Relaxed structures from a DFT study of these cases:
- a Ga dangling bond (backed by three N) with added H near the interface of SiO2 on the polar faces of GaN
- a Ga dangling bond (backed by three N) near the interface of SiO2 on the polar faces of GaN

They can include metastable forms and reference structures, such as a clean host or a free molecule. Learned potentials proposed many of the starting structures, and made any amorphous part.

A periodic cell (Ga79H7N75O73Si33, net moment 1 μB), relaxed in HSE06:
267
Lattice="11.4786 0 0 -0.4415 11.4701 0 0.483 -0.349 25.1699" pbc="T T T"
N 2.301 8.86 0.442
N 8.454 7.22 0.503
N 4.589 11.126 0.616
N 9.376 4.195 0.695
N 6.238 4.89 0.739
N 3.219 5.743 0.717
N 0.116 6.493 0.714
N 5.407 8.022 0.696
N 1.01 3.475 0.843
N 10.707 9.584 0.819
N 1.887 0.471 0.852
N 10.307 1.204 0.911
N 7.192 1.937 0.906
N 7.715 10.364 0.854
N 4.106 2.73 0.97
Ga 8.004 5.445 1.249
Ga 10.252 7.754 1.238
Ga 4.069 9.359 1.224
Ga 11.122 4.747 1.347
Ga 1.876 7.073 1.265
Ga 7.195 8.557 1.329
Ga 1.026 10.1 1.317
Ga 6.754 0.125 1.393
Ga 3.714 0.893 1.36
Ga 8.972 2.448 1.44
Ga 2.76 4.005 1.436
Ga 4.992 6.212 1.372
Ga 0.559 1.714 1.499
Ga 5.874 3.198 1.526
Ga 9.45 10.903 1.495
N 8.031 5.5 3.231
N 1.89 7.055 3.249
N 10.249 7.807 3.219
N 4.085 9.326 3.223
N 3.673 0.898 3.337
N 11.156 4.717 3.297
N 4.975 6.266 3.312
N 7.185 8.543 3.282
N 1.019 10.08 3.279
N 6.746 0.129 3.351
N 0.578 1.682 3.42
N 8.946 2.452 3.392
N 5.86 3.198 3.439
N 2.764 3.985 3.369
N 9.411 10.859 3.418
Ga 3.206 5.779 3.946
Ga 0.105 6.529 3.891
Ga 8.508 7.262 3.927
Ga 5.408 8.057 3.922
Ga 2.341 8.823 3.929
Ga 10.737 9.555 3.94
Ga 1.906 0.384 3.964
Ga 10.282 1.182 4.023
Ga 7.186 1.911 4.009
Ga 4.078 2.687 4.002
Ga 0.998 3.478 3.992
Ga 9.37 4.261 3.954
Ga 6.303 5.005 3.974
Ga 7.63 10.322 3.97
Ga 4.538 11.087 3.961
H 9.817 6.03 4.842
N 1.888 0.384 5.918
N 7.165 1.919 5.945
N 0.992 3.465 5.925
N 9.36 4.232 5.93
N 6.299 5.007 5.923
N 3.225 5.767 5.893
N 0.136 6.53 5.89
N 8.484 7.296 5.918
N 5.414 8.056 5.895
N 2.344 8.834 5.891
N 10.741 9.56 5.896
N 7.627 10.331 5.926
N 4.537 11.094 5.924
N 10.281 1.163 5.97
N 4.071 2.698 5.952
Ga 8.929 2.441 6.541
Ga 11.146 4.73 6.535
Ga 1.914 7.046 6.508
Ga 10.264 7.8 6.542
Ga 9.408 10.82 6.542
Ga 6.746 0.134 6.565
Ga 3.644 0.897 6.552
Ga 0.588 1.675 6.562
Ga 5.851 3.222 6.552
Ga 2.744 3.999 6.552
Ga 8.042 5.512 6.597
Ga 4.98 6.276 6.568
Ga 7.168 8.563 6.576
Ga 4.103 9.317 6.57
Ga 1.008 10.084 6.57
N 1.925 7.046 8.434
N 6.758 0.138 8.521
N 3.637 0.901 8.504
N 0.601 1.668 8.519
N 8.914 2.45 8.467
N 5.838 3.229 8.499
N 2.712 4.011 8.493
N 11.136 4.714 8.475
N 4.984 6.272 8.532
N 10.257 7.798 8.493
N 7.188 8.559 8.539
N 4.12 9.315 8.546
N 1.009 10.091 8.547
N 9.429 10.808 8.492
N 8.025 5.509 8.557
Ga 10.264 1.17 9.01
Ga 0.154 6.52 8.997
Ga 7.156 1.947 9.127
Ga 4.044 2.728 9.056
Ga 9.366 4.219 9.124
Ga 2.327 8.797 9.139
Ga 4.54 11.132 9.119
Ga 1.901 0.395 9.221
Ga 0.971 3.458 9.182
Ga 6.257 4.984 9.238
Ga 3.21 5.771 9.174
Ga 8.504 7.285 9.195
Ga 5.453 8.025 9.204
Ga 10.742 9.544 9.205
Ga 7.667 10.343 9.164
N 10.228 1.183 10.885
N 3.981 2.759 10.94
N 0.215 6.52 10.862
N 7.117 1.957 11.074
N 9.349 4.206 11.061
N 3.221 5.765 11.097
N 2.367 8.802 11.086
N 7.736 10.37 11.11
N 4.528 11.151 11.102
N 0.89 3.429 11.203
N 6.209 4.956 11.25
N 8.502 7.271 11.172
N 5.477 8.052 11.222
N 10.785 9.486 11.244
N 1.924 0.406 11.278
Ga 4.121 9.341 11.464
Ga 11.096 4.843 11.597
Ga 6.793 0.161 11.691
Ga 3.741 1.048 11.725
Ga 0.429 1.573 11.691
Ga 8.916 2.415 11.653
Ga 5.712 3.119 11.717
Ga 10.341 7.595 11.661
Ga 9.533 10.908 11.67
Ga 2.709 3.998 11.781
Ga 8.013 5.449 11.764
Ga 1.887 7 11.775
Ga 7.263 8.622 11.878
Ga 1.09 10.034 11.916
Ga 4.906 6.268 11.956
O 10.619 6.041 13.049
O 10.956 0.333 13.171
O 4.869 2.056 13.199
H 2.719 3.93 13.31
H 1.666 6.938 13.288
O 6.64 -0.151 13.432
O 8.945 1.997 13.415
O 8.181 5.303 13.553
O 7.393 8.954 13.668
O 1.476 9.768 13.66
O 4.78 6.381 13.78
Si 9.823 0.933 14.238
Si 9.598 5.577 14.239
Si 7.068 10.371 14.389
O 8.495 11.129 14.727
Si 4.945 2.423 14.805
O 6.048 3.629 14.881
O 3.145 8.066 14.921
Si 2.377 9.486 14.948
O 10.138 4.252 14.963
O 3.543 10.624 14.971
Si 3.919 6.663 15.116
O 3.496 2.91 15.327
O 2.807 5.477 15.309
O 9.61 6.822 15.273
O 10.579 1.681 15.453
O 5.408 1.194 15.731
O 0.971 3.498 15.683
O 6.105 10.252 15.7
Si 10.884 3.202 15.931
Si 2.481 4.019 15.925
O 7.363 5.827 16.032
Si 4.735 11.076 15.975
Si 6.769 4.303 16.169
O 1.517 9.561 16.3
Si 8.51 6.93 16.439
O 4.777 6.764 16.53
O 7.895 3.286 16.707
O 8.179 8.505 16.667
O 10.488 9.853 16.855
O 5.619 4.431 17.306
O 10.34 3.338 17.467
O 2.615 4.116 17.508
Si 0.481 9.578 17.507
Si 9.012 9.635 17.492
O 4.246 10.799 17.489
O 8.104 10.959 17.684
Si 5.264 5.923 17.85
O 9.108 6.45 17.861
Si 8.813 3.192 18.046
O 0.521 8.154 18.3
O 0.893 10.782 18.527
O 6.596 6.416 18.682
O 8.566 1.808 18.821
Si 2.743 4.857 18.916
O 4.058 5.81 18.912
Si 4.881 -0.193 19.022
Si 8.008 0.305 18.992
O 9.373 9.191 19.012
O 8.352 4.349 19.092
Si 8.128 5.956 19.057
O 6.421 0.257 19.156
O 1.455 5.79 19.209
O 3.994 1.142 19.279
Si 0.985 7.289 19.592
O 2.905 3.64 19.945
O 4.025 10.032 20.001
Si 1.192 -0.15 20.054
O 2.261 8.036 20.238
O 1.646 1.387 20.27
Si 3.125 2.084 20.279
O 8.154 11.077 20.337
O 8.595 6.614 20.446
Si 9.432 10.099 20.358
O 10.697 11.09 20.486
O 11.224 7.128 20.644
Si 2.868 9.363 20.934
O 1.682 10.454 21.041
Si 9.761 7.359 21.288
O 9.474 8.943 21.47
O 3.951 2.182 21.66
O 5.348 0.044 22.348
O 3.242 8.922 22.457
Si 4.824 1.48 22.804
O 9.643 6.76 22.813
O 5.721 8.967 23.426
O 4.928 4.501 23.491
O 11.054 4.609 23.541
O 1.134 7.65 23.517
O 9.791 2.241 23.61
O 6.028 2.253 23.57
O 8.36 4.416 23.636
O 2.334 5.047 23.561
O 1.119 1.179 23.742
O 6.969 6.575 23.658
O 7.784 -0.239 23.826
O 4.269 6.925 23.816
O 8.311 8.648 23.831
Si 2.303 8.7 23.78
Ga 5.599 10.707 23.792
O 9.902 10.659 23.84
Ga 0.771 5.901 23.924
Si 8.521 7.064 23.936
O 1.666 10.202 23.875
O 3.694 1.045 23.951
Si 9.791 3.777 24.042
Ga 6.599 4.011 23.96
Ga 10.852 0.899 24.105
Si 3.78 5.393 24.09
Si 5.733 7.566 24.097
Si 2.316 0.28 24.264
Si 8.439 10.175 24.257
H 1.51 3.063 24.992
H 11.136 9.366 24.976
H 7.647 1.552 25.052
H 4.669 2.394 25.126

A periodic cell (Ga79H7N75O73Si33, charge -1), relaxed in HSE06:
267
Lattice="11.4786 0 0 -0.4415 11.4701 0 0.483 -0.349 25.1699" pbc="T T T"
N 2.304 8.856 0.45
N 8.455 7.23 0.49
N 4.593 11.126 0.634
N 9.376 4.2 0.671
N 6.224 4.886 0.719
N 3.213 5.739 0.718
N 0.113 6.495 0.697
N 5.413 8.02 0.71
N 1.023 3.465 0.82
N 10.715 9.611 0.795
N 1.892 0.473 0.854
N 10.304 1.218 0.919
N 7.205 1.939 0.922
N 7.718 10.36 0.861
N 4.112 2.724 0.976
Ga 7.994 5.446 1.234
Ga 10.26 7.777 1.222
Ga 4.072 9.354 1.244
Ga 11.132 4.74 1.329
Ga 1.862 7.064 1.292
Ga 1.03 10.101 1.325
Ga 6.763 0.127 1.414
Ga 3.716 0.892 1.379
Ga 2.762 4 1.442
Ga 4.987 6.208 1.381
Ga 7.208 8.547 1.366
Ga 0.562 1.718 1.508
Ga 8.98 2.475 1.475
Ga 5.88 3.199 1.532
Ga 9.453 10.912 1.505
N 7.974 5.487 3.177
N 10.263 7.87 3.165
N 4.089 9.319 3.237
N 3.679 0.894 3.35
N 11.199 4.677 3.25
N 4.956 6.266 3.318
N 1.856 7.045 3.267
N 7.211 8.521 3.309
N 1.032 10.085 3.284
N 6.757 0.129 3.367
N 0.587 1.672 3.425
N 8.959 2.495 3.418
N 5.859 3.189 3.444
N 2.777 3.978 3.373
N 9.411 10.881 3.426
Ga 3.184 5.785 3.95
Ga -0.003 6.502 3.931
Ga 5.428 8.049 3.929
Ga 2.334 8.804 3.932
Ga 10.74 9.569 3.93
Ga 1.912 0.38 3.972
Ga 10.277 1.208 4.03
Ga 7.207 1.923 4.016
Ga 4.085 2.685 4.008
Ga 1.008 3.472 3.984
Ga 9.397 4.372 3.992
Ga 6.294 5.004 3.964
Ga 8.592 7.186 3.965
Ga 7.64 10.305 3.979
Ga 4.546 11.081 3.969
H 9.809 6.033 4.617
N 1.89 0.383 5.928
N 0.991 3.467 5.926
N 6.306 5.008 5.923
N 3.232 5.766 5.902
N 0.165 6.536 5.933
N 5.411 8.059 5.907
N 2.348 8.836 5.9
N 10.74 9.554 5.895
N 7.626 10.336 5.939
N 4.539 11.094 5.936
N 10.283 1.158 5.982
N 7.164 1.917 5.956
N 4.073 2.698 5.962
N 9.356 4.204 5.973
N 8.461 7.318 5.965
Ga 2.743 4.001 6.549
Ga 11.135 4.742 6.527
Ga 1.92 7.045 6.518
Ga 10.259 7.78 6.533
Ga 9.411 10.814 6.54
Ga 6.749 0.136 6.566
Ga 3.646 0.897 6.553
Ga 0.587 1.679 6.559
Ga 8.93 2.437 6.553
Ga 5.858 3.227 6.55
Ga 8.061 5.518 6.588
Ga 4.987 6.274 6.565
Ga 7.165 8.568 6.589
Ga 4.102 9.316 6.571
Ga 1.005 10.078 6.565
N 6.758 0.139 8.53
N 3.639 0.901 8.511
N 0.603 1.668 8.525
N 8.914 2.44 8.487
N 5.841 3.23 8.506
N 2.716 4.011 8.497
N 11.139 4.713 8.484
N 4.988 6.271 8.538
N 1.936 7.047 8.453
N 10.259 7.798 8.502
N 9.429 10.807 8.5
N 8.027 5.508 8.568
N 7.183 8.566 8.562
N 4.12 9.316 8.557
N 1.01 10.09 8.551
Ga 10.266 1.167 9.013
Ga 0.158 6.52 8.991
Ga 7.157 1.946 9.13
Ga 4.046 2.73 9.053
Ga 9.367 4.216 9.119
Ga 2.328 8.797 9.141
Ga 4.543 11.132 9.118
Ga 1.902 0.392 9.213
Ga 0.973 3.461 9.175
Ga 6.263 4.986 9.235
Ga 3.216 5.771 9.176
Ga 8.504 7.285 9.189
Ga 5.452 8.024 9.207
Ga 10.742 9.541 9.199
Ga 7.668 10.345 9.17
N 10.234 1.181 10.894
N 3.983 2.758 10.942
N 0.218 6.52 10.864
N 7.119 1.956 11.083
N 9.352 4.203 11.066
N 3.224 5.764 11.104
N 2.368 8.802 11.093
N 7.738 10.372 11.122
N 4.53 11.15 11.106
N 0.896 3.43 11.204
N 8.504 7.27 11.18
N 5.477 8.05 11.234
N 10.788 9.487 11.246
N 1.925 0.404 11.282
N 6.211 4.956 11.257
Ga 4.122 9.34 11.46
Ga 11.098 4.841 11.59
Ga 10.343 7.599 11.648
Ga 6.793 0.16 11.695
Ga 3.74 1.045 11.716
Ga 0.438 1.579 11.676
Ga 8.919 2.413 11.654
Ga 5.714 3.12 11.713
Ga 9.537 10.906 11.674
Ga 2.712 3.997 11.781
Ga 8.017 5.447 11.762
Ga 1.888 6.999 11.774
Ga 7.266 8.621 11.879
Ga 1.089 10.032 11.915
Ga 4.908 6.267 11.957
O 10.63 6.027 13.056
O 10.944 0.313 13.185
O 4.869 2.056 13.204
H 2.719 3.925 13.312
H 1.673 6.937 13.29
O 6.636 -0.148 13.439
O 8.946 1.994 13.421
O 8.183 5.298 13.556
O 7.389 8.955 13.674
O 1.466 9.763 13.664
O 4.778 6.377 13.788
Si 9.818 0.925 14.242
Si 9.602 5.571 14.236
Si 7.062 10.37 14.392
O 8.482 11.132 14.748
Si 4.942 2.42 14.804
O 6.045 3.627 14.887
O 3.142 8.066 14.932
Si 2.37 9.484 14.947
O 10.132 4.252 14.98
O 3.534 10.624 14.971
Si 3.914 6.661 15.119
O 3.495 2.908 15.332
O 2.8 5.476 15.316
O 9.607 6.819 15.271
O 10.576 1.676 15.458
O 5.403 1.192 15.736
O 0.968 3.492 15.691
O 6.095 10.246 15.702
Si 10.88 3.196 15.935
Si 2.478 4.016 15.926
O 7.355 5.83 16.033
Si 4.728 11.073 15.974
Si 6.767 4.303 16.169
O 1.511 9.559 16.301
Si 8.507 6.93 16.433
O 4.77 6.76 16.536
O 7.895 3.29 16.709
O 8.176 8.505 16.664
O 10.482 9.856 16.854
O 5.619 4.428 17.31
O 10.339 3.328 17.475
O 2.616 4.113 17.51
Si 0.474 9.577 17.507
Si 9.005 9.638 17.488
O 4.238 10.793 17.488
O 8.095 10.961 17.682
Si 5.261 5.919 17.854
O 9.102 6.449 17.857
Si 8.81 3.191 18.05
O 0.511 8.153 18.298
O 0.889 10.782 18.524
O 6.593 6.416 18.683
O 8.554 1.808 18.822
Si 2.739 4.853 18.918
O 4.056 5.803 18.918
Si 4.87 -0.194 19.019
Si 7.998 0.304 18.992
O 9.364 9.194 19.007
O 8.351 4.351 19.093
Si 8.127 5.959 19.057
O 6.411 0.256 19.152
O 1.45 5.789 19.201
O 3.985 1.144 19.263
Si 0.98 7.287 19.59
O 2.893 3.636 19.946
O 4.013 10.036 20
Si 1.187 -0.155 20.054
O 2.261 8.033 20.225
O 1.646 1.381 20.271
Si 3.124 2.08 20.277
O 8.144 11.074 20.334
O 8.594 6.622 20.44
Si 9.426 10.101 20.355
O 10.686 11.1 20.47
O 11.22 7.124 20.64
Si 2.862 9.356 20.938
O 1.667 10.439 21.038
Si 9.759 7.36 21.292
O 9.483 8.947 21.462
O 3.964 2.171 21.646
O 5.34 0.032 22.366
O 3.245 8.908 22.45
Si 4.823 1.477 22.808
O 9.632 6.768 22.811
O 5.709 8.973 23.444
O 4.922 4.507 23.477
O 11.045 4.625 23.514
O 2.336 5.053 23.547
O 1.142 7.653 23.506
O 9.808 2.249 23.577
O 6.028 2.254 23.558
O 8.351 4.404 23.611
O 1.116 1.163 23.736
O 6.968 6.588 23.656
O 7.777 -0.231 23.839
O 4.269 6.929 23.826
Si 2.316 8.692 23.79
O 8.308 8.666 23.81
Ga 5.594 10.712 23.822
O 9.893 10.676 23.836
O 3.686 1.065 23.948
Ga 0.772 5.902 23.925
Si 8.516 7.085 23.94
O 1.699 10.203 23.869
Si 9.788 3.782 24.026
Ga 6.591 4.012 23.958
Ga 10.848 0.912 24.123
Si 3.777 5.393 24.095
Si 5.732 7.57 24.116
Si 2.32 0.28 24.271
Si 8.436 10.184 24.269
H 1.539 3.037 24.971
H 11.147 9.416 24.956
H 7.671 1.551 25.069
H 4.67 2.385 25.132

A periodic cell (Ga79H7N75O73Si33, charge -1), relaxed in HSE06:
267
Lattice="11.4786 0 0 -0.4415 11.4701 0 0.483 -0.349 25.1699" pbc="T T T"
N 2.311 8.873 0.438
N 8.47 7.232 0.504
N 4.602 11.139 0.601
N 9.398 4.206 0.683
N 6.26 4.905 0.726
N 3.231 5.753 0.704
N 0.129 6.506 0.712
N 5.425 8.045 0.68
N 1.031 3.485 0.845
N 10.721 9.59 0.834
N 7.738 10.375 0.844
N 1.903 0.484 0.856
N 10.33 1.209 0.9
N 7.212 1.944 0.882
N 4.125 2.742 0.957
Ga 4.084 9.375 1.222
Ga 8.028 5.455 1.255
Ga 1.892 7.084 1.264
Ga 10.265 7.76 1.265
Ga 7.213 8.57 1.335
Ga 1.039 10.114 1.331
Ga 6.771 0.133 1.382
Ga 3.734 0.909 1.368
Ga 8.991 2.454 1.427
Ga 2.783 4.015 1.44
Ga 11.144 4.759 1.35
Ga 5.007 6.23 1.353
Ga 0.574 1.727 1.512
Ga 5.896 3.207 1.509
Ga 9.467 10.917 1.507
N 8.079 5.514 3.227
N 1.913 7.075 3.238
N 10.261 7.798 3.247
N 4.103 9.343 3.213
N 6.766 0.124 3.326
N 3.696 0.918 3.339
N 11.186 4.749 3.292
N 4.992 6.292 3.278
N 7.209 8.549 3.279
N 1.034 10.097 3.287
N 0.594 1.702 3.426
N 8.971 2.458 3.364
N 5.896 3.212 3.411
N 2.795 3.999 3.368
N 9.432 10.874 3.424
Ga 9.41 4.262 3.933
Ga 6.324 5.029 3.946
Ga 3.234 5.799 3.939
Ga 0.137 6.546 3.898
Ga 5.428 8.073 3.918
Ga 2.363 8.84 3.928
Ga 1.927 0.407 3.975
Ga 7.212 1.909 3.989
Ga 4.128 2.71 4.02
Ga 1.026 3.498 4
Ga 8.518 7.261 3.959
Ga 10.75 9.563 3.957
Ga 7.652 10.329 3.978
Ga 4.562 11.101 3.96
Ga 10.293 1.204 4.053
N 9.479 4.273 5.84
N 6.263 5.081 5.85
N 1.917 0.409 5.926
N 7.193 1.855 5.89
N 1.05 3.479 5.931
N 3.234 5.798 5.88
N 0.154 6.559 5.865
N 8.515 7.244 5.914
N 5.439 8.088 5.886
N 2.368 8.852 5.886
N 10.758 9.575 5.906
N 7.663 10.311 5.928
N 4.558 11.102 5.919
N 10.289 1.202 5.992
N 4.151 2.724 5.96
Ga 3.69 0.934 6.54
Ga 2.813 4.011 6.534
Ga 11.192 4.761 6.501
Ga 4.992 6.309 6.544
Ga 1.92 7.064 6.497
Ga 10.268 7.795 6.531
Ga 6.78 0.121 6.552
Ga 0.599 1.696 6.567
Ga 8.893 2.543 6.579
Ga 6.007 3.271 6.59
Ga 8.046 5.391 6.622
Ga 7.219 8.531 6.567
Ga 4.128 9.334 6.566
Ga 1.031 10.101 6.56
Ga 9.429 10.854 6.551
H 7.648 3.761 7.234
N 1.948 7.061 8.428
N 6.795 0.154 8.515
N 3.674 0.914 8.495
N 0.642 1.684 8.545
N 8.991 2.421 8.532
N 2.755 4.037 8.475
N 11.151 4.741 8.453
N 5.02 6.29 8.518
N 10.287 7.817 8.487
N 7.223 8.578 8.537
N 4.153 9.328 8.544
N 1.043 10.101 8.536
N 9.462 10.821 8.508
N 5.832 3.228 8.559
N 8.071 5.565 8.625
Ga 0.174 6.539 8.992
Ga 10.31 1.16 9.06
Ga 7.196 1.966 9.134
Ga 4.059 2.74 9.063
Ga 1.01 3.514 9.117
Ga 9.384 4.224 9.134
Ga 2.36 8.809 9.13
Ga 4.581 11.151 9.105
Ga 1.955 0.393 9.184
Ga 6.297 4.996 9.233
Ga 3.25 5.794 9.154
Ga 8.54 7.318 9.215
Ga 5.492 8.036 9.195
Ga 10.773 9.554 9.196
Ga 7.695 10.358 9.168
N 0.241 6.541 10.864
N 10.317 1.174 10.973
N 4.003 2.774 10.952
N 7.16 1.956 11.096
N 0.958 3.509 11.134
N 9.39 4.196 11.088
N 3.263 5.797 11.08
N 2.398 8.823 11.08
N 7.76 10.38 11.116
N 4.559 11.169 11.08
N 8.539 7.293 11.206
N 5.51 8.067 11.226
N 10.819 9.49 11.21
N 1.974 0.416 11.279
N 6.238 4.973 11.264
Ga 4.157 9.362 11.446
Ga 0.564 1.68 11.477
Ga 11.125 4.867 11.592
Ga 6.82 0.162 11.709
Ga 3.789 1.059 11.732
Ga 8.962 2.402 11.7
Ga 5.75 3.131 11.695
Ga 10.376 7.624 11.655
Ga 9.553 10.877 11.734
Ga 2.76 4.041 11.766
Ga 8.048 5.458 11.761
Ga 1.922 7.021 11.762
Ga 7.291 8.64 11.898
Ga 1.097 10.041 11.902
Ga 4.938 6.288 11.957
O 10.668 6.015 13.076
O 4.877 2.029 13.197
H 2.716 3.968 13.296
H 1.716 6.925 13.275
O 10.709 -0.035 13.35
O 8.897 1.895 13.439
O 6.102 11.214 13.42
O 8.205 5.293 13.554
O 1.425 9.693 13.643
O 7.414 8.948 13.699
O 4.753 6.388 13.788
Si 9.625 5.544 14.241
Si 9.704 0.805 14.314
Si 6.964 10.321 14.439
Si 4.933 2.386 14.798
O 6.039 3.59 14.887
Si 2.305 9.455 14.949
O 10.128 4.199 14.962
O 3.118 8.057 14.976
O 3.416 10.644 14.991
O 8.252 11.178 14.966
Si 3.892 6.647 15.127
O 3.485 2.886 15.315
O 2.783 5.451 15.319
O 9.619 6.772 15.298
O 10.552 1.613 15.446
O 5.38 1.149 15.727
O 0.956 3.439 15.683
O 5.937 10.128 15.694
Si 10.864 3.13 15.916
Si 2.46 3.983 15.917
O 7.348 5.785 16.037
Si 4.636 11.043 15.981
Si 6.756 4.262 16.173
O 1.424 9.524 16.288
Si 8.497 6.887 16.439
O 4.756 6.722 16.543
O 7.878 3.243 16.715
O 8.137 8.457 16.662
O 10.414 9.857 16.877
O 5.605 4.387 17.311
O 10.325 3.274 17.46
O 2.599 4.073 17.503
Si 0.412 9.575 17.51
Si 8.935 9.606 17.494
O 4.165 10.798 17.506
O 7.993 10.899 17.713
Si 5.245 5.877 17.857
O 9.086 6.418 17.87
Si 8.801 3.143 18.047
O 0.465 8.161 18.319
O 0.847 10.786 18.515
O 6.576 6.363 18.697
O 8.54 1.762 18.828
Si 2.706 4.829 18.905
O 4.037 5.758 18.92
Si 4.817 -0.189 19.031
Si 7.942 0.275 19.013
O 9.3 9.154 19.013
O 8.351 4.307 19.093
Si 8.114 5.913 19.064
O 6.355 0.267 19.177
O 1.425 5.783 19.163
O 3.93 1.145 19.279
Si 0.957 7.273 19.583
O 2.82 3.625 19.956
O 3.967 10.037 20.01
Si 1.136 -0.174 20.052
O 2.245 8.001 20.228
O 1.601 1.355 20.308
Si 3.071 2.075 20.297
Si 9.375 10.069 20.353
O 8.089 11.038 20.354
O 8.583 6.571 20.454
O 10.632 11.076 20.456
O 11.209 7.095 20.646
Si 2.821 9.34 20.932
O 1.603 10.396 21.03
Si 9.747 7.33 21.289
O 9.456 8.915 21.461
O 3.93 2.18 21.657
O 5.353 0.054 22.339
O 3.223 8.916 22.45
Si 4.827 1.49 22.795
O 9.644 6.753 22.818
O 5.729 8.978 23.396
O 6.037 2.269 23.539
O 4.939 4.514 23.48
O 11.069 4.619 23.526
O 2.345 5.074 23.543
O 1.123 7.669 23.523
O 9.82 2.248 23.598
O 8.374 4.409 23.617
O 1.139 1.192 23.735
O 6.983 6.586 23.654
O 7.798 -0.237 23.81
O 4.286 6.938 23.808
Si 2.299 8.711 23.789
O 8.324 8.657 23.824
Ga 5.61 10.716 23.783
O 9.919 10.668 23.821
Ga 0.777 5.914 23.929
Si 8.533 7.075 23.945
O 1.678 10.219 23.873
O 3.708 1.056 23.95
Si 9.808 3.784 24.034
Ga 6.612 4.024 23.954
Ga 10.874 0.904 24.105
Si 3.791 5.407 24.082
Si 5.748 7.584 24.087
Si 2.331 0.294 24.272
Si 8.459 10.185 24.252
H 7.67 1.554 25.028
H 1.529 3.067 24.995
H 11.148 9.361 24.99
H 4.675 2.403 25.113
